Relaxed structures: I-42m Cu2CdSnS4(103) on Cm ScAl3N4(010) [wurtzite (11-20)]

2 cells of Cu2CdSnS4(103) on 2 of ScAl3N4(010), with [010] along [001]; the film is strained by +1.6% and +0.6% in the plane and −1.0% along its normal. The learned potential PET-MAD placed the film on the substrate, for up to three pairs of terminations. DFT then relaxed up to 6 Å on each side of the interface, with the rest of the substrate held and the rest of the film rigid, and the same atoms of each slab alone.

The interface (72 Al, 16 Cd, 32 Cu, 96 N, 64 S, 24 Sc and 16 Sn atoms), relaxed in r2SCAN+rVV10:
320
Lattice="5.592 0 0 0.0007 20.2223 0 0 0 56" pbc="T T F"
Sc 2.716 4.989 6.734
Sc 2.717 15.1 6.734
N 4.553 9.406 6.815
N 4.553 19.517 6.815
N 4.642 4.471 7.018
N 4.642 14.582 7.018
N 2.857 1.934 7.1
N 2.779 6.927 7.095
N 2.858 12.045 7.1
N 2.779 17.038 7.095
Al 3.014 0.13 7.184
Al 4.407 7.66 7.219
Al 3.014 10.241 7.184
Al 4.408 17.771 7.219
Al 4.484 2.709 7.312
Al 4.484 12.82 7.312
N 1.727 4.414 8.429
Sc 0.026 10.06 8.41
N 1.728 14.525 8.429
Sc 0.026 20.172 8.41
Al 5.574 5.096 8.507
N 2.005 9.515 8.548
Al 5.574 15.207 8.507
N 2.005 19.626 8.548
N 0.006 2.033 8.606
Al 1.829 2.548 8.555
N 0.002 7.06 8.563
Al 1.869 7.601 8.551
N 0.006 12.145 8.606
Al 1.83 12.659 8.555
N 0.002 17.171 8.563
Al 1.869 17.712 8.551
Sc 2.772 5.04 10.086
N 4.581 9.48 10.087
Sc 2.773 15.152 10.086
N 4.581 19.592 10.087
Al 2.841 0.035 10.155
N 2.82 2.008 10.159
Al 4.686 2.615 10.196
N 4.776 4.523 10.152
N 2.784 7.117 10.174
Al 4.636 7.603 10.18
Al 2.841 10.146 10.155
N 2.82 12.119 10.159
Al 4.686 12.726 10.196
N 4.776 14.634 10.152
N 2.784 17.228 10.174
Al 4.636 17.714 10.18
Sc 0.001 -0.002 11.741
N 0.002 2.079 11.741
Al 1.863 2.544 11.741
N 1.758 4.414 11.741
Al 0.037 5.108 11.741
N 0.039 7.068 11.741
Al 1.907 7.681 11.741
N 1.998 9.583 11.741
Sc 0.002 10.11 11.741
N 0.003 12.19 11.741
Al 1.863 12.656 11.741
N 1.758 14.525 11.741
Al 0.037 15.219 11.741
N 0.04 17.179 11.741
Al 1.907 17.792 11.741
N 1.998 19.694 11.741
Al 2.833 0.052 13.341
N 2.835 2.012 13.341
Al 4.702 2.625 13.341
N 4.794 4.527 13.341
Sc 2.797 5.054 13.341
N 2.799 7.134 13.341
Al 4.659 7.6 13.341
N 4.554 9.47 13.341
Al 2.833 10.163 13.341
N 2.835 12.123 13.341
Al 4.703 12.736 13.341
N 4.794 14.639 13.341
Sc 2.798 15.165 13.341
N 2.799 17.245 13.341
Al 4.659 17.711 13.341
N 4.555 19.581 13.341
Sc 0.001 -0.002 14.942
N 0.002 2.079 14.942
Al 1.863 2.544 14.942
N 1.758 4.414 14.942
Al 0.037 5.108 14.942
N 0.039 7.068 14.942
Al 1.907 7.681 14.942
N 1.998 9.583 14.942
Sc 0.002 10.11 14.942
N 0.003 12.19 14.942
Al 1.863 12.656 14.942
N 1.758 14.525 14.942
Al 0.037 15.219 14.942
N 0.04 17.179 14.942
Al 1.907 17.792 14.942
N 1.998 19.694 14.942
Al 2.833 0.052 16.543
N 2.835 2.012 16.543
Al 4.702 2.625 16.543
N 4.794 4.527 16.543
Sc 2.797 5.054 16.543
N 2.799 7.134 16.543
Al 4.659 7.6 16.543
N 4.554 9.47 16.543
Al 2.833 10.163 16.543
N 2.835 12.123 16.543
Al 4.703 12.736 16.543
N 4.794 14.639 16.543
Sc 2.798 15.165 16.543
N 2.799 17.245 16.543
Al 4.659 17.711 16.543
N 4.555 19.581 16.543
Sc 0.001 -0.002 18.143
N 0.002 2.079 18.143
Al 1.863 2.544 18.143
N 1.758 4.414 18.143
Al 0.037 5.108 18.143
N 0.039 7.068 18.143
Al 1.907 7.681 18.143
N 1.998 9.583 18.143
Sc 0.002 10.11 18.143
N 0.003 12.19 18.143
Al 1.863 12.656 18.143
N 1.758 14.525 18.143
Al 0.037 15.219 18.143
N 0.04 17.179 18.143
Al 1.907 17.792 18.143
N 1.998 19.694 18.143
Al 2.834 0.042 19.745
N 2.83 2.013 19.745
Al 4.702 2.61 19.735
N 2.816 7.107 19.708
Al 4.663 7.617 19.721
Al 2.841 10.168 19.74
N 2.818 12.142 19.734
Al 4.683 12.721 19.718
N 4.77 14.633 19.72
N 2.797 17.22 19.724
Al 4.647 17.721 19.723
N 4.794 4.512 19.771
Sc 2.792 5.038 19.779
N 4.576 9.493 19.774
Sc 2.78 15.143 19.768
N 4.574 19.599 19.781
N 0 2.034 21.324
Al 1.843 2.534 21.312
N 0.05 7.063 21.27
Al 1.914 7.677 21.278
N 2.001 9.577 21.308
N 5.559 12.181 21.289
Al 1.81 12.649 21.307
Al 5.589 15.213 21.297
N 0.005 17.174 21.309
Al 1.883 17.749 21.305
N 1.986 19.654 21.31
N 1.775 4.407 21.443
Al 0.037 5.119 21.378
Sc 0.003 10.102 21.44
N 1.728 14.541 21.406
Sc 5.58 20.163 21.454
N 2.862 7.085 22.841
N 2.822 1.959 22.915
Al 4.667 2.57 22.875
Al 4.686 7.624 22.881
Al 2.808 10.16 22.946
N 2.773 12.149 22.895
Al 4.644 12.639 22.911
N 4.715 14.578 22.886
N 2.777 17.122 22.896
Al 4.594 17.685 22.907
N 4.783 4.453 23.025
N 4.528 9.471 23.043
Al 2.753 20.203 22.96
Sc 2.795 5.049 23.075
Sc 2.741 15.052 23.063
N 4.478 19.543 23.065
N 0.179 7.008 24.229
Al 1.805 7.782 24.237
Al 0.046 15.35 24.241
N 0.067 1.82 24.332
Al 1.788 2.512 24.347
N 5.522 11.965 24.349
Al 1.765 17.765 24.345
N 1.853 9.578 24.406
Al 1.639 12.503 24.376
N 0.024 17.135 24.382
N 1.755 19.581 24.374
Al 0.091 5.225 24.528
N 1.543 14.425 24.697
N 1.749 4.285 24.767
Sc 5.513 10.025 24.794
Sc 5.443 19.915 24.811
S 4.663 1.949 25.8
Sn 2.5 5.616 26.349
S 2.396 12.15 26.535
Sn 1.85 14.526 26.734
S 2.587 16.879 26.657
S 5.086 5.408 26.857
S 2.366 0.103 27.433
S 5.268 9.614 27.5
Cu 4.517 7.465 27.597
Cu 1.31 18.384 27.693
Cd 0.703 2.21 27.774
Cd 4.481 11.99 27.919
S 5.456 14.314 28.212
S 2.403 3.94 28.288
Cu 3.844 15.963 28.423
Cu 1.042 5.777 28.708
S 2.501 7.575 28.895
S 5.109 17.917 28.861
Sn 1.323 9.668 29.325
Sn 3.753 19.944 29.361
S 2.541 11.724 29.85
S 5.154 1.605 29.953
Cu 3.824 3.5 30.008
Cu 1.114 13.538 30.088
S 2.546 15.385 30.302
S 5.229 5.263 30.435
Cd 1.091 17.445 30.819
Cd 4.01 7.411 30.95
S 5.432 9.463 31.29
S 2.49 19.488 31.383
Cu 1.119 1.087 31.583
Cu 3.915 11.198 31.583
S 2.439 2.971 31.807
S 5.235 13.082 31.807
Sn 1.115 4.957 32.339
Sn 3.911 15.068 32.339
S 2.435 6.944 32.875
S 5.232 17.055 32.875
Cu 1.115 8.833 33.099
Cu 3.911 18.944 33.099
S 5.335 0.525 33.354
S 2.539 10.636 33.354
Cd 3.916 2.586 33.843
Cd 1.12 12.697 33.843
S 5.331 4.652 34.328
S 2.535 14.763 34.328
Cu 3.915 6.463 34.586
Cu 1.119 16.574 34.586
S 5.235 8.348 34.811
S 2.439 18.459 34.811
Sn 1.115 0.222 35.343
Sn 3.911 10.334 35.343
S 2.435 2.21 35.878
S 5.232 12.321 35.878
Cu 1.115 4.098 36.102
Cu 3.911 14.21 36.102
S 2.539 5.902 36.358
S 5.335 16.013 36.358
Cd 1.12 7.963 36.846
Cd 3.916 18.074 36.846
S 2.535 10.029 37.331
S 5.332 20.14 37.331
Cu 3.915 1.729 37.59
Cu 1.119 11.84 37.59
S 5.235 3.613 37.814
S 2.439 13.725 37.814
Sn 3.911 5.599 38.346
Sn 1.115 15.71 38.346
S 5.231 7.587 38.882
S 2.436 17.698 38.882
Cu 3.911 9.475 39.105
Cu 1.115 19.586 39.105
S 2.539 1.167 39.361
S 5.335 11.279 39.361
Cd 1.12 3.228 39.85
Cd 3.916 13.339 39.85
S 2.535 5.294 40.335
S 5.331 15.406 40.335
Cu 1.119 7.106 40.593
Cu 3.915 17.217 40.593
S 2.439 8.99 40.818
S 5.235 19.101 40.818
Sn 3.911 0.865 41.35
Sn 1.115 10.976 41.35
S 5.231 2.852 41.885
S 2.436 12.963 41.885
Cu 3.911 4.741 42.109
Cu 1.115 14.852 42.109
S 5.335 6.544 42.365
S 2.539 16.655 42.365
Cd 3.916 8.605 42.853
Cd 1.121 18.716 42.853
S 2.535 0.56 43.338
S 5.331 10.671 43.338
Cu 1.119 2.371 43.597
Cu 3.915 12.483 43.597
S 2.439 4.256 43.821
S 5.235 14.367 43.821
Sn 1.105 6.228 44.352
Sn 3.902 16.339 44.352
S 2.444 8.197 44.879
S 5.24 18.309 44.879
Cu 1.082 10.056 45.133
Cu 3.878 20.168 45.133
S 5.319 1.746 45.337
S 2.523 11.857 45.337
Cd 3.941 3.819 45.84
Cd 1.145 13.93 45.84
S 5.276 5.941 46.316
S 2.48 16.052 46.316
Cu 3.712 7.665 46.761
S 5.168 9.547 46.81
Cu 0.917 17.776 46.761
S 2.372 19.659 46.81
Sn 1.111 1.476 47.344
Sn 3.908 11.587 47.344
Cu 1.449 5.869 47.654
Cu 4.245 15.98 47.654
S 2.244 3.619 47.804
S 5.041 13.73 47.804
Cd 1.496 9.034 48.358
Cd 4.293 19.145 48.358
Cu 3.84 2.463 48.622
Cu 1.044 12.574 48.622
S 2.844 7.074 48.76
S 0.048 17.185 48.76
S 5.321 1.099 49.313
S 2.525 11.21 49.313

The strained slab of I-42m Cu2CdSnS4(103) alone (16 Cd, 32 Cu, 64 S and 16 Sn atoms), relaxed in r2SCAN+rVV10:
128
Lattice="5.592 0 0 0.0007 20.2223 0 0 0 38.4" pbc="T T F"
S 5.164 2.443 7.493
S 2.368 12.555 7.493
S 5.293 6.446 8.27
S 2.497 16.558 8.27
Sn 4.351 4.316 8.575
Sn 1.556 14.427 8.576
S 5.344 9.947 8.943
S 2.548 20.058 8.943
Cu 4.19 8.058 9.305
Cu 1.394 18.169 9.305
Cd 1.164 1.866 9.355
Cd 3.961 11.977 9.355
S 2.419 4.082 9.977
S 5.216 14.193 9.977
Cu 0.918 5.873 10.116
Cu 3.714 15.984 10.115
S 2.356 7.705 10.482
S 5.152 17.816 10.482
Sn 1.085 9.756 10.935
Sn 3.881 19.867 10.935
S 5.249 1.594 11.466
S 2.454 11.705 11.466
Cu 3.871 3.444 11.667
Cu 1.076 13.556 11.667
S 5.278 5.275 11.996
S 2.482 15.386 11.996
Cd 3.905 7.377 12.48
Cd 1.109 17.488 12.48
S 5.336 9.418 12.951
S 2.54 19.529 12.951
Cu 1.104 1.078 13.201
Cu 3.901 11.189 13.201
S 2.424 2.962 13.425
S 5.22 13.073 13.425
Sn 1.1 4.948 13.957
Sn 3.897 15.059 13.957
S 2.421 6.936 14.493
S 5.217 17.047 14.493
Cu 1.1 8.824 14.716
Cu 3.897 18.935 14.716
S 5.32 0.516 14.972
S 2.525 10.627 14.972
Cd 3.901 2.577 15.461
Cd 1.106 12.688 15.461
S 5.317 4.643 15.946
S 2.521 14.754 15.946
Cu 3.901 6.455 16.204
Cu 1.105 16.566 16.204
S 5.22 8.339 16.429
S 2.425 18.45 16.429
Sn 1.1 0.214 16.961
Sn 3.896 10.325 16.961
S 2.421 2.201 17.496
S 5.217 12.312 17.496
Cu 1.1 4.09 17.72
Cu 3.897 14.201 17.72
S 2.524 5.893 17.976
S 5.321 16.004 17.976
Cd 1.106 7.954 18.464
Cd 3.902 18.065 18.464
S 2.521 10.02 18.949
S 5.317 20.131 18.949
Cu 3.9 1.72 19.208
Cu 1.105 11.831 19.208
S 5.22 3.605 19.432
S 2.425 13.716 19.432
Sn 3.896 5.59 19.964
Sn 1.101 15.702 19.964
S 5.217 7.578 20.5
S 2.421 17.689 20.5
Cu 3.896 9.466 20.724
Cu 1.101 19.577 20.724
S 2.524 1.159 20.979
S 5.321 11.27 20.979
Cd 1.105 3.219 21.468
Cd 3.902 13.331 21.468
S 2.521 5.285 21.953
S 5.317 15.397 21.953
Cu 1.105 7.097 22.211
Cu 3.901 17.208 22.211
S 2.424 8.981 22.436
S 5.221 19.093 22.436
Sn 3.896 0.856 22.968
Sn 1.1 10.967 22.968
S 5.217 2.844 23.503
S 2.421 12.955 23.503
Cu 3.896 4.732 23.727
Cu 1.101 14.843 23.727
S 5.32 6.535 23.983
S 2.525 16.647 23.983
Cd 3.902 8.596 24.471
Cd 1.106 18.707 24.471
S 2.52 0.551 24.956
S 5.317 10.662 24.956
Cu 1.105 2.362 25.215
Cu 3.901 12.474 25.215
S 2.424 4.247 25.439
S 5.221 14.358 25.439
Sn 1.091 6.219 25.969
Sn 3.887 16.33 25.969
S 2.429 8.189 26.497
S 5.226 18.3 26.497
Cu 1.068 10.048 26.751
Cu 3.864 20.159 26.751
S 5.304 1.737 26.955
S 2.508 11.848 26.955
Cd 3.927 3.81 27.458
Cd 1.131 13.921 27.458
S 5.261 5.932 27.934
S 2.466 16.043 27.934
Cu 3.698 7.657 28.379
S 5.153 9.539 28.428
Cu 0.902 17.768 28.379
S 2.357 19.65 28.428
Sn 1.097 1.467 28.962
Sn 3.893 11.578 28.962
Cu 1.434 5.86 29.272
Cu 4.231 15.971 29.272
S 2.23 3.61 29.422
S 5.026 13.721 29.422
Cd 1.482 9.025 29.977
Cd 4.278 19.136 29.977
Cu 3.825 2.454 30.24
Cu 1.029 12.566 30.24
S 2.83 7.065 30.378
S 0.034 17.176 30.378
S 5.306 1.09 30.931
S 2.511 11.201 30.931

The interface (72 Al, 16 Cd, 32 Cu, 96 N, 64 S, 24 Sc and 16 Sn atoms), relaxed in r2SCAN+rVV10:
320
Lattice="5.592 0 0 0.0007 20.2223 0 0 0 56" pbc="T T F"
Sc 2.716 4.989 6.558
N 4.553 9.406 6.639
Sc 2.717 15.1 6.558
N 4.553 19.517 6.639
N 4.642 4.471 6.842
N 4.642 14.582 6.842
N 2.857 1.934 6.924
N 2.779 6.927 6.919
N 2.858 12.045 6.924
N 2.779 17.038 6.919
Al 3.014 0.13 7.008
Al 4.407 7.66 7.043
Al 3.014 10.241 7.008
Al 4.408 17.771 7.043
Al 4.484 2.709 7.136
Al 4.484 12.82 7.136
Sc 0.026 10.06 8.234
Sc 0.026 20.172 8.234
N 1.727 4.414 8.253
Al 5.574 5.096 8.332
N 1.728 14.525 8.253
Al 5.574 15.207 8.332
N 0.006 2.033 8.43
Al 1.829 2.548 8.379
N 0.002 7.06 8.387
Al 1.869 7.601 8.375
N 2.005 9.515 8.372
N 0.006 12.145 8.43
Al 1.83 12.659 8.379
N 0.002 17.171 8.387
Al 1.869 17.712 8.375
N 2.005 19.626 8.372
Sc 2.772 5.04 9.911
N 4.581 9.48 9.911
Sc 2.773 15.152 9.911
N 4.581 19.592 9.911
Al 2.841 0.035 9.979
N 2.82 2.008 9.983
Al 4.686 2.615 10.02
N 4.776 4.523 9.976
N 2.784 7.117 9.998
Al 4.636 7.603 10.004
Al 2.841 10.146 9.979
N 2.82 12.119 9.983
Al 4.686 12.726 10.02
N 4.776 14.634 9.976
N 2.784 17.228 9.998
Al 4.636 17.714 10.004
Sc 0.001 -0.002 11.565
N 0.002 2.079 11.565
Al 1.863 2.544 11.565
N 1.758 4.414 11.565
Al 0.037 5.108 11.565
N 0.039 7.068 11.565
Al 1.907 7.681 11.565
N 1.998 9.583 11.565
Sc 0.002 10.11 11.565
N 0.003 12.19 11.565
Al 1.863 12.656 11.565
N 1.758 14.525 11.565
Al 0.037 15.219 11.565
N 0.04 17.179 11.565
Al 1.907 17.792 11.565
N 1.998 19.694 11.565
Al 2.833 0.052 13.165
N 2.835 2.012 13.165
Al 4.702 2.625 13.165
N 4.794 4.527 13.165
Sc 2.797 5.054 13.165
N 2.799 7.134 13.165
Al 4.659 7.6 13.165
N 4.554 9.47 13.165
Al 2.833 10.163 13.165
N 2.835 12.123 13.165
Al 4.703 12.736 13.165
N 4.794 14.639 13.165
Sc 2.798 15.165 13.165
N 2.799 17.245 13.165
Al 4.659 17.711 13.165
N 4.555 19.581 13.165
Sc 0.001 -0.002 14.766
N 0.002 2.079 14.766
Al 1.863 2.544 14.766
N 1.758 4.414 14.766
Al 0.037 5.108 14.766
N 0.039 7.068 14.766
Al 1.907 7.681 14.766
N 1.998 9.583 14.766
Sc 0.002 10.11 14.766
N 0.003 12.19 14.766
Al 1.863 12.656 14.766
N 1.758 14.525 14.766
Al 0.037 15.219 14.766
N 0.04 17.179 14.766
Al 1.907 17.792 14.766
N 1.998 19.694 14.766
Al 2.833 0.052 16.367
N 2.835 2.012 16.367
Al 4.702 2.625 16.367
N 4.794 4.527 16.367
Sc 2.797 5.054 16.367
N 2.799 7.134 16.367
Al 4.659 7.6 16.367
N 4.554 9.47 16.367
Al 2.833 10.163 16.367
N 2.835 12.123 16.367
Al 4.703 12.736 16.367
N 4.794 14.639 16.367
Sc 2.798 15.165 16.367
N 2.799 17.245 16.367
Al 4.659 17.711 16.367
N 4.555 19.581 16.367
Sc 0.001 -0.002 17.968
N 0.002 2.079 17.968
Al 1.863 2.544 17.968
N 1.758 4.414 17.968
Al 0.037 5.108 17.968
N 0.039 7.068 17.968
Al 1.907 7.681 17.968
N 1.998 9.583 17.968
Sc 0.002 10.11 17.968
N 0.003 12.19 17.968
Al 1.863 12.656 17.968
N 1.758 14.525 17.968
Al 0.037 15.219 17.968
N 0.04 17.179 17.968
Al 1.907 17.792 17.968
N 1.998 19.694 17.968
N 2.829 2.026 19.533
Al 4.686 2.616 19.514
N 2.819 7.099 19.527
Al 4.662 7.612 19.542
Al 2.831 0.037 19.575
N 4.785 4.534 19.559
Sc 2.788 5.022 19.605
N 4.579 9.489 19.612
Al 2.841 10.176 19.557
N 2.813 12.134 19.582
Al 4.689 12.714 19.568
N 4.777 14.613 19.559
Sc 2.777 15.143 19.616
N 2.792 17.219 19.551
Al 4.644 17.728 19.561
N 4.577 19.605 19.619
N 5.579 2.07 21.044
Al 1.821 2.535 21.072
N 0.047 7.077 21.132
Al 1.921 7.655 21.073
N 2.003 9.548 21.111
Al 5.588 15.208 21.148
N 5.586 17.159 21.145
Al 1.869 17.758 21.138
N 1.961 19.663 21.133
Al 0.026 5.104 21.15
N 5.558 12.13 21.173
Al 1.809 12.667 21.176
N 1.764 4.426 21.274
Sc 0.003 10.056 21.282
N 1.733 14.539 21.26
Sc 5.565 20.209 21.317
N 2.826 1.965 22.62
Al 4.641 2.57 22.612
N 4.735 4.489 22.731
N 2.846 7.053 22.674
Al 4.651 7.584 22.72
Al 2.775 10.175 22.731
N 4.698 14.536 22.729
N 2.755 17.169 22.726
Al 4.577 17.706 22.729
N 2.758 12.091 22.77
Al 4.612 12.644 22.758
Al 2.75 20.2 22.789
N 4.484 9.441 22.921
N 4.473 19.539 22.921
Sc 2.765 4.986 22.965
Sc 2.732 15.09 22.978
Al 1.645 2.467 23.922
Al 1.754 7.825 23.913
N 0.001 1.865 23.956
N 0.168 6.949 24.129
N 1.709 9.592 24.109
Al 0.134 15.218 24.076
N 0.061 17.038 24.145
Al 0.077 5.072 24.222
Al 1.78 17.841 24.209
N 5.449 11.985 24.321
Al 1.66 12.512 24.309
N 1.751 19.665 24.252
N 1.593 14.313 24.5
Sc 5.446 0.035 24.637
N 1.684 4.185 24.583
Sc 5.432 9.97 24.635
Cu 4.953 17.39 25.868
S 2.837 16.699 26.048
Cu 0.665 7.054 26.062
Cd 4.766 12.916 26.193
S 4.933 5.206 26.46
S 2.469 11.816 26.512
Cd 1.047 3.263 26.636
S 4.946 1.452 26.923
S 2.218 7.945 27.324
Cu 3.244 9.943 27.436
Cu 0.817 0.143 27.825
Sn 1.228 16.216 27.791
S 5.521 18.301 27.769
Sn 3.464 5.945 28.196
Cu 1.455 12.674 28.324
S 5.365 14.209 28.279
S 2.385 3.859 28.697
Cu 3.877 2.101 28.783
S 5.002 10.391 28.826
S 2.524 0.331 29.166
Cd 0.859 8.441 29.523
Cd 3.713 18.338 29.522
S 5.099 6.32 29.974
S 2.362 16.293 29.968
Cu 3.893 14.54 30.079
Cu 0.887 4.529 30.302
S 2.451 12.731 30.377
S 5.252 2.616 30.531
Sn 3.767 10.747 30.925
Sn 0.959 0.613 30.999
S 2.434 8.755 31.507
S 5.23 18.866 31.507
Cu 3.754 6.867 31.731
Cu 0.959 16.978 31.731
S 2.33 5.064 31.987
S 5.127 15.175 31.987
Cd 3.749 3.003 32.475
Cd 0.953 13.114 32.475
S 2.334 0.937 32.96
S 5.13 11.048 32.96
Cu 0.954 9.236 33.219
Cu 3.75 19.348 33.219
S 5.226 7.352 33.443
S 2.431 17.463 33.443
Sn 0.958 5.366 33.975
Sn 3.755 15.477 33.975
S 5.229 3.379 34.511
S 2.434 13.49 34.511
Cu 0.958 1.49 34.734
Cu 3.755 11.601 34.734
S 2.33 9.798 34.99
S 5.127 19.909 34.99
Cd 3.749 7.737 35.479
Cd 0.953 17.848 35.479
S 2.334 5.671 35.964
S 5.13 15.782 35.964
Cu 3.75 3.86 36.222
Cu 0.954 13.971 36.222
S 2.43 1.975 36.447
S 5.227 12.086 36.447
Sn 0.958 10.101 36.979
Sn 3.755 20.212 36.979
S 5.23 8.113 37.514
S 2.434 18.224 37.514
Cu 0.958 6.225 37.738
Cu 3.755 16.336 37.738
S 5.126 4.421 37.994
S 2.331 14.532 37.994
Cd 0.953 2.36 38.482
Cd 3.749 12.472 38.482
S 5.13 0.294 38.967
S 2.334 10.405 38.967
Cu 3.75 8.594 39.226
Cu 0.955 18.705 39.226
S 2.43 6.71 39.45
S 5.227 16.821 39.45
Sn 3.754 4.724 39.982
Sn 0.959 14.835 39.982
S 2.433 2.736 40.518
S 5.23 12.847 40.518
Cu 3.754 0.848 40.742
Cu 0.959 10.959 40.742
S 5.126 9.155 40.997
S 2.331 19.267 40.997
Cd 0.953 7.095 41.486
Cd 3.749 17.206 41.486
S 5.13 5.029 41.97
S 2.334 15.14 41.97
Cu 0.954 3.217 42.229
Cu 3.75 13.328 42.229
S 5.226 1.333 42.454
S 2.431 11.444 42.454
Sn 3.755 9.458 42.986
Sn 0.959 19.569 42.986
S 2.434 7.471 43.521
S 5.23 17.582 43.521
Cu 3.754 5.582 43.745
Cu 0.959 15.693 43.745
S 2.33 3.779 44.001
S 5.127 13.89 44.001
Cd 3.764 1.75 44.489
Cd 0.969 11.862 44.489
S 5.168 9.771 44.953
S 2.372 19.883 44.953
Cu 0.964 7.938 45.263
Cu 3.76 18.049 45.263
S 5.205 6.086 45.47
S 2.409 16.197 45.47
Sn 0.979 4.136 46.005
Sn 3.775 14.247 46.005
S 5.306 2.093 46.478
S 2.51 12.204 46.478
Cu 1.137 0.238 46.82
Cu 3.933 10.349 46.82
S 2.433 8.565 46.961
S 5.229 18.676 46.961
Cu 3.456 2.431 47.642
Cd 3.711 6.366 47.589
Cu 0.66 12.542 47.642
Cd 0.916 16.477 47.589
S 2.319 4.333 47.983
S 5.116 14.444 47.983
Sn 0.535 8.808 48.413
Sn 3.332 18.92 48.413
S 2.352 0.814 48.675
S 5.149 10.925 48.675
S 5.282 6.942 49.48
S 2.487 17.053 49.48

The strained slab of I-42m Cu2CdSnS4(103) alone (16 Cd, 32 Cu, 64 S and 16 Sn atoms), relaxed in r2SCAN+rVV10:
128
Lattice="5.592 0 0 0.0007 20.2223 0 0 0 38.4" pbc="T T F"
S 5.16 5.651 7.47
S 2.365 15.762 7.47
S 4.848 1.52 8.01
S 2.052 11.631 8.01
Cu 1.056 7.024 8.134
Cu 3.853 17.135 8.134
Cd 0.594 3.481 8.429
Cd 3.39 13.593 8.429
S 2.643 8.185 8.951
S 5.44 18.297 8.951
Cu 0.649 0.324 9.135
Cu 3.446 10.434 9.135
Sn 3.759 6.031 9.429
Sn 0.963 16.142 9.429
Cu 3.981 2.1 10.018
S 2.523 3.981 9.97
Cu 1.185 12.211 10.019
S 5.319 14.092 9.97
S 2.414 0.38 10.456
S 5.211 10.491 10.456
Cd 0.963 8.367 10.933
Cd 3.76 18.478 10.934
S 5.152 6.3 11.424
S 2.356 16.411 11.424
Cu 1.01 4.502 11.645
Cu 3.806 14.613 11.645
S 5.241 2.636 11.896
S 2.445 12.748 11.896
Sn 0.988 0.665 12.424
Sn 3.784 10.776 12.424
S 2.452 8.796 12.96
S 5.248 18.907 12.96
Cu 3.772 6.908 13.183
Cu 0.977 17.019 13.183
S 2.349 5.105 13.439
S 5.145 15.216 13.439
Cd 3.767 3.044 13.928
Cd 0.971 13.155 13.928
S 2.352 0.978 14.412
S 5.148 11.089 14.412
Cu 0.972 9.277 14.671
Cu 3.769 19.389 14.671
S 5.245 7.393 14.896
S 2.449 17.504 14.896
Sn 0.977 5.407 15.428
Sn 3.773 15.518 15.428
S 5.248 3.42 15.963
S 2.452 13.531 15.963
Cu 0.976 1.531 16.187
Cu 3.773 11.642 16.187
S 2.349 9.839 16.442
S 5.145 19.95 16.442
Cd 3.767 7.778 16.931
Cd 0.972 17.889 16.931
S 2.352 5.712 17.416
S 5.149 15.823 17.416
Cu 3.768 3.901 17.675
Cu 0.973 14.012 17.675
S 2.448 2.016 17.899
S 5.245 12.127 17.899
Sn 3.772 0.03 18.431
Sn 0.977 10.142 18.431
S 5.248 8.154 18.967
S 2.452 18.265 18.967
Cu 0.977 6.266 19.19
Cu 3.773 16.377 19.19
S 5.144 4.462 19.446
S 2.349 14.573 19.446
Cd 0.971 2.401 19.935
Cd 3.768 12.512 19.935
S 5.148 0.335 20.419
S 2.352 10.446 20.419
Cu 3.768 8.635 20.678
Cu 0.973 18.746 20.678
S 2.449 6.751 20.902
S 5.245 16.862 20.902
Sn 3.773 4.765 21.434
Sn 0.977 14.876 21.434
S 2.452 2.777 21.97
S 5.248 12.888 21.97
Cu 3.772 0.889 22.194
Cu 0.977 11 22.194
S 5.145 9.197 22.449
S 2.349 19.308 22.449
Cd 0.971 7.136 22.938
Cd 3.768 17.247 22.938
S 5.148 5.07 23.423
S 2.353 15.181 23.423
Cu 0.972 3.258 23.682
Cu 3.769 13.369 23.682
S 5.244 1.374 23.906
S 2.449 11.485 23.906
Sn 3.773 9.499 24.438
Sn 0.977 19.61 24.438
S 2.452 7.512 24.974
S 5.248 17.623 24.974
Cu 3.772 5.623 25.197
Cu 0.977 15.734 25.197
S 2.348 3.82 25.453
S 5.145 13.931 25.453
Cd 3.783 1.791 25.942
Cd 0.987 11.902 25.942
S 5.186 9.812 26.406
S 2.39 19.924 26.406
Cu 0.982 7.979 26.716
Cu 3.778 18.09 26.716
S 5.223 6.127 26.922
S 2.427 16.238 26.922
Sn 0.997 4.177 27.457
Sn 3.793 14.288 27.457
S 5.324 2.134 27.93
S 2.529 12.245 27.93
Cu 1.155 0.279 28.272
Cu 3.951 10.39 28.272
S 2.451 8.606 28.413
S 5.247 18.717 28.413
Cd 3.73 6.407 29.042
Cd 0.934 16.518 29.042
Cu 3.474 2.472 29.094
Cu 0.678 12.583 29.094
S 2.337 4.374 29.436
S 5.134 14.485 29.436
Sn 0.553 8.849 29.865
Sn 3.35 18.961 29.865
S 2.37 0.855 30.128
S 5.167 10.966 30.128
S 5.3 6.983 30.933
S 2.505 17.094 30.933
